Relaxed structures from a DFT study of these cases:
- the reaction RuO3(OH)* + H2 → (RuO3(OH)·H2)* (with its H-H bond parted) on AlN(0001), with NH2 on three in four of the top Al atoms and NH3 on the rest, carrying the product of N-H* + RuO4 → N-RuO3(OH)*
- the reaction RuO3(OH)* + H2 → RuHO2(OH)2* on AlN(0001), with NH2 on three in four of the top Al atoms and NH3 on the rest, carrying the product of N-H* + RuO4 → N-RuO3(OH)*

They can include metastable forms and reference structures, such as a clean host or a free molecule. Learned potentials proposed many of the starting structures, and made any amorphous part.

A slab (Al48H38N60O4Ru), relaxed in r2SCAN+rVV10 with the first 57 atoms held:
151
Lattice="10.7517 0 0 -5.3759 9.3113 0 0 0 30" pbc="T T F"
H 1.787 0.009 6
H -0.886 1.552 6
H 1.786 3.095 6
H 7.163 3.113 6
H 4.49 4.656 6
H 1.787 6.216 6
H 7.163 6.199 6
H -0.885 7.759 6
H 1.787 9.303 6
N 7.169 0.002 7.022
N 4.48 1.552 7.023
N 9.854 1.552 7.022
N 1.793 3.106 7.022
N 7.169 3.103 7.022
N -0.896 4.656 7.023
N 4.478 4.656 7.022
N -3.583 6.209 7.023
N 1.793 6.206 7.022
N -0.897 7.76 7.023
N 4.48 7.759 7.023
N -3.583 9.31 7.023
Al 3.621 0.063 7.587
Al 0.896 1.552 7.617
Al 6.199 1.552 7.587
Al 3.62 3.04 7.587
Al -1.755 3.167 7.587
Al 0.823 4.656 7.587
Al 6.272 4.656 7.617
Al -1.755 6.144 7.587
Al 3.62 6.271 7.587
Al 0.896 7.76 7.617
Al 6.199 7.759 7.587
Al 3.621 9.248 7.587
N 3.584 0 9.482
N 8.96 0 9.482
N 0.896 1.552 9.482
N 6.272 1.552 9.482
N -1.792 3.104 9.482
N 3.584 3.104 9.482
N 0.896 4.656 9.482
N 6.272 4.656 9.482
N -1.792 6.208 9.482
N 3.584 6.208 9.482
N -4.48 7.759 9.482
N 0.896 7.759 9.482
Al 1.792 0 10.07
Al 7.168 0 10.07
Al -0.896 1.552 10.07
Al 4.48 1.552 10.07
Al 1.792 3.104 10.07
Al 7.168 3.104 10.07
Al -0.896 4.656 10.07
Al 4.48 4.656 10.07
Al -3.584 6.208 10.07
Al 1.792 6.208 10.07
Al -0.896 7.759 10.07
Al 4.48 7.759 10.07
N 1.791 0.007 11.945
N 7.163 6.203 11.946
N -0.889 7.757 11.946
N -0.893 1.549 11.951
N 4.481 1.554 11.957
N 1.787 3.103 11.952
N 7.168 3.109 11.951
N -0.894 4.655 11.958
N 4.483 4.652 11.952
N 1.794 6.212 11.952
N 4.478 7.758 11.957
N 1.787 9.309 11.951
Al 8.953 0.002 12.563
Al 0.896 1.553 12.58
Al 6.278 1.556 12.566
Al 3.577 3.107 12.567
Al 8.959 3.099 12.564
Al 0.903 4.662 12.569
Al 6.27 4.655 12.582
Al -1.798 6.212 12.554
Al 3.585 6.199 12.569
Al -4.473 7.762 12.554
Al 0.898 7.759 12.584
Al -1.792 9.305 12.553
N 6.277 1.564 14.45
N -1.784 3.098 14.447
N -1.804 6.213 14.428
N -4.47 7.768 14.429
N -1.79 9.3 14.428
N 3.572 9.306 14.445
N 0.895 1.554 14.458
N 3.567 3.098 14.453
N 0.902 4.673 14.456
N 6.27 4.655 14.461
N 3.597 6.193 14.455
N 0.898 7.758 14.463
Al 4.477 1.543 14.973
Al -0.9 4.665 14.972
Al 4.489 7.759 14.971
Al 1.8 0.006 15.064
Al 7.157 0.004 15.09
Al 9.852 1.536 15.07
Al 1.771 3.108 15.08
Al 7.18 3.113 15.087
Al 4.487 4.632 15.089
Al 1.809 6.224 15.093
Al 7.16 6.213 15.064
Al -0.896 7.752 15.063
N 1.883 0.094 16.924
N 7.022 0.062 16.932
N 9.921 1.431 16.914
N 4.446 1.461 16.904
N 1.617 3.157 16.93
N 7.285 3.207 16.928
N 4.536 4.444 16.93
N -0.937 4.779 16.901
N 7.036 6.23 16.924
N 1.95 6.351 16.934
N -0.849 7.641 16.922
N 4.582 7.768 16.903
H 5.249 0.888 17.204
H 3.554 1.009 17.189
H -1.822 4.388 17.239
H 7.047 5.264 17.248
H -0.88 5.794 17.155
H 5.416 7.207 17.18
H -0.017 8.129 17.248
H 4.694 8.74 17.212
H 1.073 0.587 17.289
H 4.533 2.41 17.278
H -0.158 4.259 17.304
H 3.715 7.378 17.282
H 7.245 0.921 17.413
H -0.208 2.1 17.355
H 1.787 4.038 17.393
H 3.684 4.184 17.405
H 2.616 5.756 17.407
H -2.938 6.659 17.412
H -1.609 8.103 17.406
H -3.513 8.516 17.408
H 9.142 1.216 17.516
H 1.969 2.409 17.514
H 7.972 2.712 17.474
H 6.435 3.327 17.464
H 5.047 5.098 17.508
H 1.141 6.466 17.53
H 1.986 8.579 17.459
O 8.984 2.872 19.604
O 0.607 4.28 19.61
O 0.629 1.53 19.766
H 3.153 9.039 19.82
H 3.892 8.996 19.752
Ru -0.197 2.928 20.236
O -0.252 3.033 21.918

A slab (Al48H38N60O4Ru), relaxed in r2SCAN+rVV10 with the first 57 atoms held:
151
Lattice="10.7517 0 0 -5.3759 9.3113 0 0 0 30" pbc="T T F"
H 1.787 0.009 6
H -0.886 1.552 6
H 1.786 3.095 6
H 7.163 3.113 6
H 4.49 4.656 6
H 1.787 6.216 6
H 7.163 6.199 6
H -0.885 7.759 6
H 1.787 9.303 6
N 7.169 0.002 7.022
N 4.48 1.552 7.023
N 9.854 1.552 7.022
N 1.793 3.106 7.022
N 7.169 3.103 7.022
N -0.896 4.656 7.023
N 4.478 4.656 7.022
N -3.583 6.209 7.023
N 1.793 6.206 7.022
N -0.897 7.76 7.023
N 4.48 7.759 7.023
N -3.583 9.31 7.023
Al 3.621 0.063 7.587
Al 0.896 1.552 7.617
Al 6.199 1.552 7.587
Al 3.62 3.04 7.587
Al -1.755 3.167 7.587
Al 0.823 4.656 7.587
Al 6.272 4.656 7.617
Al -1.755 6.144 7.587
Al 3.62 6.271 7.587
Al 0.896 7.76 7.617
Al 6.199 7.759 7.587
Al 3.621 9.248 7.587
N 3.584 0 9.482
N 8.96 0 9.482
N 0.896 1.552 9.482
N 6.272 1.552 9.482
N -1.792 3.104 9.482
N 3.584 3.104 9.482
N 0.896 4.656 9.482
N 6.272 4.656 9.482
N -1.792 6.208 9.482
N 3.584 6.208 9.482
N -4.48 7.759 9.482
N 0.896 7.759 9.482
Al 1.792 0 10.07
Al 7.168 0 10.07
Al -0.896 1.552 10.07
Al 4.48 1.552 10.07
Al 1.792 3.104 10.07
Al 7.168 3.104 10.07
Al -0.896 4.656 10.07
Al 4.48 4.656 10.07
Al -3.584 6.208 10.07
Al 1.792 6.208 10.07
Al -0.896 7.759 10.07
Al 4.48 7.759 10.07
N 1.791 0.005 11.947
N -0.89 1.553 11.948
N 7.164 3.109 11.947
N 7.164 6.204 11.948
N -0.891 7.758 11.948
N 1.788 9.306 11.947
N 4.478 1.553 11.957
N 1.79 3.104 11.954
N -0.894 4.658 11.957
N 4.482 4.655 11.955
N 1.792 6.21 11.955
N 4.48 7.757 11.956
Al 8.957 0.003 12.553
Al 0.9 1.553 12.578
Al 6.277 1.552 12.556
Al 3.581 3.107 12.571
Al 8.956 3.102 12.554
Al 0.901 4.658 12.572
Al 6.27 4.657 12.584
Al -1.797 6.212 12.561
Al 3.583 6.202 12.572
Al -4.473 7.762 12.559
Al 0.896 7.757 12.584
Al -1.793 9.305 12.559
N 8.957 0.005 14.428
N 6.279 1.55 14.433
N 8.954 3.101 14.43
N -1.803 6.212 14.439
N -4.472 7.768 14.437
N -1.79 9.301 14.438
N 0.901 1.555 14.457
N 3.579 3.1 14.46
N 0.895 4.662 14.461
N 6.269 4.657 14.464
N 3.59 6.205 14.461
N 0.896 7.756 14.465
Al 4.488 1.542 14.98
Al 9.855 1.551 15.049
Al -0.908 4.655 14.981
Al 4.485 7.772 14.978
Al 1.798 0.008 15.072
Al 7.17 0.002 15.072
Al 1.782 3.106 15.088
Al 7.168 3.101 15.071
Al 4.483 4.646 15.092
Al 1.799 6.215 15.095
Al 7.157 6.212 15.075
Al -0.894 7.751 15.074
N 1.87 0.091 16.931
N -0.878 1.541 16.91
N 4.527 1.454 16.916
N 1.675 3.141 16.936
N 7.188 3.159 16.932
N 4.504 4.51 16.938
N -1.016 4.696 16.917
N 7.04 6.25 16.934
N 1.892 6.301 16.939
N -0.874 7.648 16.934
N 4.537 7.845 16.914
N 1.729 9.308 16.929
H 5.371 0.914 17.193
H 3.662 0.982 17.231
H -0.074 2.109 17.185
H 6.31 3.585 17.231
H -1.908 4.246 17.197
H -0.997 5.691 17.21
H 5.382 7.336 17.229
H 1.829 8.338 17.233
H 4.576 8.834 17.212
H 1.087 0.595 17.332
H 9.076 2.034 17.299
H 4.591 2.396 17.306
H 7 5.321 17.338
H 3.691 7.421 17.301
H -0.05 8.089 17.329
H 7.851 0.481 17.414
H 7.197 2.272 17.422
H 1.727 4.024 17.422
H -0.251 4.184 17.354
H 3.666 4.158 17.381
H 2.593 5.748 17.41
H -2.913 6.672 17.394
H -1.64 8.136 17.384
H -3.551 8.504 17.397
H 2.029 2.407 17.534
H 4.929 5.209 17.532
H 1.07 6.364 17.524
O -0.111 3.022 19.508
O 0 0.254 19.63
O 8.297 1.545 19.684
H 2.539 7.944 19.706
H 3.147 7.622 19.989
Ru -0.832 1.629 20.143
O -0.753 1.719 21.823

A slab (Al48H36N60O4Ru), relaxed in r2SCAN+rVV10 with the first 57 atoms held:
149
Lattice="10.7517 0 0 -5.3759 9.3113 0 0 0 30" pbc="T T F"
H 1.787 0.009 6
H -0.886 1.552 6
H 1.786 3.095 6
H 7.163 3.113 6
H 4.49 4.656 6
H 1.787 6.216 6
H 7.163 6.199 6
H -0.885 7.759 6
H 1.787 9.303 6
N 7.169 0.002 7.022
N 4.48 1.552 7.023
N 9.854 1.552 7.022
N 1.793 3.106 7.022
N 7.169 3.103 7.022
N -0.896 4.656 7.023
N 4.478 4.656 7.022
N -3.583 6.209 7.023
N 1.793 6.206 7.022
N -0.897 7.76 7.023
N 4.48 7.759 7.023
N -3.583 9.31 7.023
Al 3.621 0.063 7.587
Al 0.896 1.552 7.617
Al 6.199 1.552 7.587
Al 3.62 3.04 7.587
Al -1.755 3.167 7.587
Al 0.823 4.656 7.587
Al 6.272 4.656 7.617
Al -1.755 6.144 7.587
Al 3.62 6.271 7.587
Al 0.896 7.76 7.617
Al 6.199 7.759 7.587
Al 3.621 9.248 7.587
N 3.584 0 9.482
N 8.96 0 9.482
N 0.896 1.552 9.482
N 6.272 1.552 9.482
N -1.792 3.104 9.482
N 3.584 3.104 9.482
N 0.896 4.656 9.482
N 6.272 4.656 9.482
N -1.792 6.208 9.482
N 3.584 6.208 9.482
N -4.48 7.759 9.482
N 0.896 7.759 9.482
Al 1.792 0 10.07
Al 7.168 0 10.07
Al -0.896 1.552 10.07
Al 4.48 1.552 10.07
Al 1.792 3.104 10.07
Al 7.168 3.104 10.07
Al -0.896 4.656 10.07
Al 4.48 4.656 10.07
Al -3.584 6.208 10.07
Al 1.792 6.208 10.07
Al -0.896 7.759 10.07
Al 4.48 7.759 10.07
N 1.792 0.006 11.944
N 7.163 6.203 11.946
N -0.889 7.757 11.947
N -0.893 1.549 11.952
N 4.481 1.554 11.958
N 1.788 3.105 11.95
N 7.168 3.108 11.951
N -0.894 4.656 11.957
N 4.483 4.652 11.952
N 1.794 6.213 11.953
N 4.478 7.758 11.957
N 1.787 9.309 11.951
Al 8.952 0.001 12.562
Al 0.898 1.554 12.575
Al 6.278 1.555 12.568
Al 3.577 3.107 12.567
Al 8.959 3.1 12.563
Al 0.902 4.662 12.568
Al 6.27 4.654 12.584
Al -1.798 6.212 12.555
Al 3.585 6.199 12.569
Al -4.474 7.762 12.553
Al 0.898 7.76 12.586
Al -1.792 9.304 12.553
N -1.784 3.099 14.446
N -1.804 6.212 14.431
N -4.472 7.768 14.428
N -1.79 9.299 14.428
N 3.571 9.306 14.445
N 0.9 1.554 14.451
N 6.276 1.562 14.454
N 3.566 3.099 14.452
N 0.9 4.673 14.455
N 6.27 4.654 14.463
N 3.596 6.195 14.455
N 0.899 7.76 14.466
Al 4.475 1.544 14.972
Al -0.9 4.664 14.978
Al 4.488 7.76 14.975
Al 1.8 0.005 15.059
Al 7.158 0.007 15.097
Al 9.86 1.538 15.054
Al 1.77 3.109 15.08
Al 7.18 3.112 15.093
Al 4.485 4.633 15.088
Al 1.808 6.224 15.091
Al 7.158 6.213 15.065
Al -0.897 7.751 15.065
N 7.036 0.046 16.941
N 1.861 0.106 16.919
N 9.887 1.411 16.897
N 4.421 1.464 16.905
N 1.603 3.153 16.924
N 7.271 3.225 16.934
N 4.511 4.442 16.929
N -0.97 4.757 16.91
N 7.022 6.235 16.923
N 1.936 6.347 16.933
N -0.862 7.642 16.925
N 4.574 7.744 16.906
H 1.026 0.589 17.242
H 5.206 0.883 17.22
H 3.518 1.022 17.178
H -1.875 4.363 17.206
H -0.916 5.766 17.175
H 5.41 7.176 17.173
H 4.515 2.411 17.28
H -0.212 4.223 17.334
H 7.04 5.272 17.254
H 3.706 7.346 17.276
H -0.031 8.129 17.256
H 4.69 8.7 17.252
H 9.048 1.127 17.381
H -0.367 2.137 17.398
H 6.395 3.362 17.424
H 1.724 4.024 17.419
H 3.65 4.158 17.376
H 2.584 5.733 17.406
H -2.969 6.68 17.421
H -1.625 8.104 17.404
H -3.547 8.534 17.414
H 7.158 0.882 17.492
H 1.881 2.39 17.525
H 7.875 2.638 17.486
H 4.996 5.096 17.527
H 1.114 6.465 17.511
H 1.951 8.544 17.469
O 0.098 2.955 19.616
O 0.012 0.201 19.66
O 8.411 1.649 19.659
Ru -0.74 1.609 20.213
O -0.728 1.646 21.897

A slab (Al48H38N60O4Ru), relaxed in r2SCAN+rVV10 with the first 57 atoms held:
151
Lattice="10.7517 0 0 -5.3759 9.3113 0 0 0 30" pbc="T T F"
H 1.787 0.009 6
H -0.886 1.552 6
H 1.786 3.095 6
H 7.163 3.113 6
H 4.49 4.656 6
H 1.787 6.216 6
H 7.163 6.199 6
H -0.885 7.759 6
H 1.787 9.303 6
N 7.169 0.002 7.022
N 4.48 1.552 7.023
N 9.854 1.552 7.022
N 1.793 3.106 7.022
N 7.169 3.103 7.022
N -0.896 4.656 7.023
N 4.478 4.656 7.022
N -3.583 6.209 7.023
N 1.793 6.206 7.022
N -0.897 7.76 7.023
N 4.48 7.759 7.023
N -3.583 9.31 7.023
Al 3.621 0.063 7.587
Al 0.896 1.552 7.617
Al 6.199 1.552 7.587
Al 3.62 3.04 7.587
Al -1.755 3.167 7.587
Al 0.823 4.656 7.587
Al 6.272 4.656 7.617
Al -1.755 6.144 7.587
Al 3.62 6.271 7.587
Al 0.896 7.76 7.617
Al 6.199 7.759 7.587
Al 3.621 9.248 7.587
N 3.584 0 9.482
N 8.96 0 9.482
N 0.896 1.552 9.482
N 6.272 1.552 9.482
N -1.792 3.104 9.482
N 3.584 3.104 9.482
N 0.896 4.656 9.482
N 6.272 4.656 9.482
N -1.792 6.208 9.482
N 3.584 6.208 9.482
N -4.48 7.759 9.482
N 0.896 7.759 9.482
Al 1.792 0 10.07
Al 7.168 0 10.07
Al -0.896 1.552 10.07
Al 4.48 1.552 10.07
Al 1.792 3.104 10.07
Al 7.168 3.104 10.07
Al -0.896 4.656 10.07
Al 4.48 4.656 10.07
Al -3.584 6.208 10.07
Al 1.792 6.208 10.07
Al -0.896 7.759 10.07
Al 4.48 7.759 10.07
N 1.791 0.007 11.946
N 7.163 6.206 11.944
N -0.888 7.757 11.948
N -0.892 1.548 11.951
N 4.481 1.552 11.956
N 1.785 3.103 11.951
N 7.169 3.106 11.95
N -0.894 4.656 11.957
N 4.482 4.652 11.952
N 1.793 6.213 11.952
N 4.477 7.76 11.958
N 1.787 9.309 11.953
Al 8.952 0.004 12.57
Al 0.895 1.553 12.583
Al 6.276 1.554 12.568
Al -1.789 3.097 12.562
Al 3.574 3.102 12.562
Al 0.903 4.662 12.569
Al 6.274 4.656 12.57
Al -1.798 6.213 12.555
Al 3.583 6.201 12.567
Al -4.475 7.763 12.554
Al 0.898 7.759 12.589
Al -1.792 9.304 12.556
N -1.779 3.097 14.443
N 3.564 3.094 14.445
N 6.275 4.657 14.445
N -1.807 6.213 14.431
N -4.474 7.768 14.429
N -1.79 9.3 14.43
N 0.895 1.554 14.462
N 6.272 1.564 14.454
N 0.902 4.675 14.454
N 3.598 6.194 14.455
N 0.899 7.758 14.47
N 3.57 9.31 14.455
Al 4.472 1.545 14.982
Al 4.493 4.625 15.047
Al -0.899 4.665 14.971
Al 4.485 7.761 14.977
Al 1.798 0.004 15.065
Al 7.153 0.009 15.101
Al 9.858 1.542 15.091
Al 1.768 3.11 15.088
Al 7.183 3.117 15.066
Al 1.811 6.221 15.1
Al 7.155 6.215 15.063
Al -0.899 7.751 15.068
N 7.019 0.047 16.944
N 1.865 0.103 16.921
N 9.867 1.393 16.932
N 4.386 1.464 16.909
N 1.591 3.184 16.927
N 7.285 3.236 16.914
N 4.513 4.462 16.904
N -0.966 4.739 16.903
N 7.014 6.216 16.927
N 1.91 6.355 16.94
N -0.871 7.636 16.927
N 4.583 7.772 16.91
H 1.034 0.592 17.248
H 3.48 1.005 17.162
H 3.582 4.249 17.244
H -1.869 4.341 17.199
H 7.025 5.241 17.224
H -0.9 5.74 17.183
H 5.422 7.223 17.191
H 4.697 8.752 17.205
H 5.156 0.883 17.252
H -0.197 4.185 17.285
H 3.728 7.391 17.319
H -0.053 8.146 17.257
H 9.035 1.075 17.408
H 4.448 2.378 17.356
H 7.889 2.554 17.353
H 6.386 3.253 17.382
H 1.709 4.078 17.387
H 4.845 5.285 17.389
H -2.955 6.633 17.418
H -1.643 8.089 17.402
H -3.528 8.535 17.422
H 7.092 0.874 17.514
H -0.386 2.071 17.492
H 2.55 5.833 17.519
H 1.075 6.538 17.481
H 1.931 8.543 17.47
H 1.89 2.453 17.557
H 5.839 4.862 19.27
O 3.494 2.914 19.519
H 6.809 3.159 19.469
O 3.841 5.585 19.534
O 5.94 2.76 19.604
Ru 4.594 4.124 20.008
O 4.844 4.249 21.659
